Relaxed surfaces of Ga3InO6 (Cm)

Miller indices refer to the conventional cell with roughly a = 12.6 Å, b = 3.1 Å, c = 5.9 Å, beta = 102.9°. A slab's termination, or an adsorbate's site, needn't be the most stable one. Unless it was free, the lattice is the bulk crystal's, which may come from another functional.

A (11-2) slab (15 Ga, 5 In and 30 O atoms), relaxed in r2SCAN with the first 14 atoms held:
50
Lattice="6.4811 0 0 2.8135 8.1598 0 0 0 25.1157" pbc="T T F"
O 4.046 5.659 10.544
Ga 1.659 0.985 11.479
Ga 7.425 5.812 11.482
O 3.587 3.936 12.42
O 4.781 1.116 12.529
O 1.119 2.403 12.535
Ga 4.131 5.979 12.472
In 5.585 3.057 12.593
O 6.04 5.199 12.578
O 8.725 6.51 12.607
O 4.802 7.802 12.699
Ga 2.416 3.129 13.634
Ga 8.182 7.955 13.636
O 4.344 6.079 14.574
O 6.617 4.974 7.932
O 1.172 2.65 8.089
Ga 2.022 4.555 8.089
O 2.409 6.373 8.085
In 6.824 7.034 8.239
O 4.914 7.899 8.212
O 4.428 0.939 8.296
Ga 2.681 1.627 8.479
O 3.525 3.622 8.509
Ga 6.454 3.577 9.16
Ga 3.698 7.008 9.261
O 0.4 0.315 10.316
O 7.945 4.418 10.299
In 4.862 0.865 10.424
O 2.876 1.848 10.409
O 5.314 3.031 10.433
Ga 3.393 3.833 10.423
O 6.838 7.107 10.367
O 2.844 1.728 14.681
O 5.602 3.223 14.721
In 6.358 5.193 14.724
O 6.824 7.274 14.68
Ga 4.872 8.102 14.656
O 0.154 0.439 14.836
O 1.909 4.504 14.784
Ga 6.108 1.893 15.93
Ga 3.366 5.274 15.873
O 2.358 0.055 16.602
Ga 2.916 1.904 16.566
In 7.08 7.357 16.845
O 6.302 5.288 16.868
O 4.714 1.266 16.958
O 1.023 2.502 16.988
O 3.251 3.751 16.976
Ga 7.863 4.318 17.118
O 2.277 6.12 17.109
